Relaxed point defects in PoTe3Be4 (P-43m)

Each is one defect in a periodic cell, named by the atoms that it adds and removes. Nearby atoms may have rearranged, and its site needn't be the most stable one. Unless it was free, the lattice is the bulk crystal's, which may come from another functional.

One interstitial H atom (Be24HPo6Te18, charge +1), loosely relaxed in r2SCAN+rVV10:
49
Lattice="-5.6891 -5.6891 5.6891 -5.6891 5.6891 5.6891 -5.6891 0 -11.3781" pbc="T T T"
Be -7.233 -1.533 -9.825
Be -7.12 1.447 -7.14
Te -8.563 -2.866 -5.716
Po -5.699 -0.009 -5.701
Te -8.528 2.847 -5.711
Be -9.918 1.439 -4.273
Be -7.146 -1.446 -4.246
Be -9.866 -4.184 -4.112
Te -5.695 -2.836 -2.864
Te -8.538 0.004 -2.862
Te -2.847 0.004 -2.874
Te -11.36 2.847 -2.87
Te -11.388 -2.825 -2.846
Be -9.925 -1.431 -1.454
Be -4.263 -1.423 -1.482
Be -12.809 1.442 -1.461
Be -7.139 1.468 -1.483
Be -7.127 -4.219 -1.447
Be -9.928 4.249 -1.448
Te -8.542 -2.836 -0.012
Po -11.371 0.009 -0.012
Po -5.701 0.018 -0.039
Te -8.528 2.853 -0.02
Be -9.943 -4.232 1.426
Be -12.815 -1.441 1.423
Be -7.147 -1.42 1.403
Be -4.255 1.449 1.402
Be -9.93 1.468 1.426
Be -7.134 4.249 1.421
Te -11.374 -2.826 2.822
Te -5.686 -2.811 2.792
Te -8.544 0.008 2.808
Te -2.846 0.03 2.825
Te -5.687 2.851 2.817
Te -14.2 -0.007 2.855
Be -7.189 -4.161 4.139
Be -9.924 -1.437 4.212
Be -4.25 -1.44 4.213
Be -7.124 1.427 4.194
Te -8.573 2.804 5.635
Te -8.536 -2.837 5.668
Po -11.375 0 5.662
Po -5.679 0.011 5.657
H -6.878 4.534 5.812
Be -7.114 -1.45 7.085
Be -9.955 1.421 7.136
Te -8.493 0.011 8.486
Be -9.851 -1.49 9.834
Po -11.248 0.141 11.196

One interstitial H atom (Be24HPo6Te18, charge -1), loosely relaxed in r2SCAN+rVV10:
49
Lattice="-5.6891 -5.6891 5.6891 -5.6891 5.6891 5.6891 -5.6891 0 -11.3781" pbc="T T T"
Be -7.154 1.429 -7.162
Te -8.488 -2.797 -5.728
Po -5.653 0.035 -5.732
Te -8.545 2.807 -5.709
Po -11.318 -5.642 -5.633
Be -7.081 -1.39 -4.299
Be -9.935 1.428 -4.243
Be -9.403 -3.824 -3.714
Te -5.652 -2.798 -2.891
Te -2.826 -0.03 -2.851
Te -11.407 2.806 -2.855
H -8.538 -3.068 -2.841
Te -11.417 -2.801 -2.797
Te -8.537 -0.004 -2.844
Te -5.668 2.802 -2.835
Be -7.664 -3.826 -1.976
Be -12.855 1.425 -1.464
Be -4.223 -1.457 -1.44
Be -9.99 -1.39 -1.39
Be -7.14 1.43 -1.446
Be -9.965 4.151 -1.418
Te -8.581 -2.801 0.038
Po -11.421 0.034 0.04
Po -5.686 -0.018 0.004
Te -8.53 2.805 0.026
Be -12.796 -1.535 1.421
Be -4.236 1.437 1.449
Be -7.078 4.25 1.416
Be -9.905 -4.264 1.46
Be -7.122 -1.464 1.464
Be -9.918 1.423 1.475
Te -5.693 -2.882 2.847
Te -14.228 -0.217 2.846
Te -2.843 -0.03 2.821
Te -5.689 2.824 2.839
Te -8.533 -0.031 2.869
Be -4.257 -1.462 4.221
Be -7.138 1.44 4.234
Be -7.112 -4.317 4.267
Be -9.959 -1.445 4.305
Be -4.302 4.247 4.268
Po -11.433 0.048 5.631
Te -8.529 -2.873 5.686
Po -5.699 -0.019 5.683
Te -8.54 2.813 5.689
Be -7.155 -1.459 7.129
Be -9.957 1.378 7.11
Be -7.109 4.246 7.067
Te -8.558 -0.03 8.535

One interstitial H atom (Be24HPo6Te18, atomic moments summing to 0.6 μB), loosely relaxed in r2SCAN+rVV10:
49
Lattice="-5.6891 -5.6891 5.6891 -5.6891 5.6891 5.6891 -5.6891 0 -11.3781" pbc="T T T"
Be -7.139 1.453 -7.166
Te -8.485 -2.783 -5.72
Po -5.676 0.028 -5.72
Te -8.549 2.855 -5.718
Be -9.861 -4.161 -4.252
Be -7.108 -1.404 -4.265
Be -9.945 1.447 -4.274
Te -11.38 -2.838 -2.878
Te -5.7 -2.835 -2.872
Te -8.54 0.011 -2.875
Te -2.845 -0.001 -2.864
Te -11.383 2.795 -2.821
Be -7.148 -4.241 -1.478
Be -9.938 -1.44 -1.479
Be -4.257 -1.444 -1.467
Be -7.149 1.465 -1.485
Be -9.948 4.246 -1.473
Be -12.819 1.418 -1.446
Te -8.537 -2.832 -0.035
Po -11.388 -0.022 -0.005
Po -5.696 0.031 -0.049
Te -8.557 2.842 -0.026
Be -9.92 -4.232 1.422
Be -12.835 -1.456 1.427
Be -7.149 -1.402 1.378
Be -9.949 1.448 1.423
Be -4.251 1.454 1.416
Be -7.162 4.224 1.423
Te -11.382 -2.841 2.814
Te -5.7 -2.784 2.756
Te -14.235 0.001 2.813
Te -8.544 0.008 2.811
Te -2.853 0.01 2.817
Te -5.701 2.855 2.828
Be -7.158 -4.159 4.136
Be -9.94 -1.442 4.21
Be -4.245 -1.423 4.203
Be -7.149 1.444 4.219
Po -5.428 -5.394 5.396
Po -5.689 0.004 5.648
Te -8.541 -2.839 5.653
Po -11.426 -0.035 5.655
Te -8.63 2.763 5.652
H -6.543 4.589 6.369
Be -7.112 -1.453 7.072
Be -9.993 1.397 7.094
Be -7.354 3.986 7.287
Te -8.491 -0.001 8.45
Be -9.867 -1.443 9.831
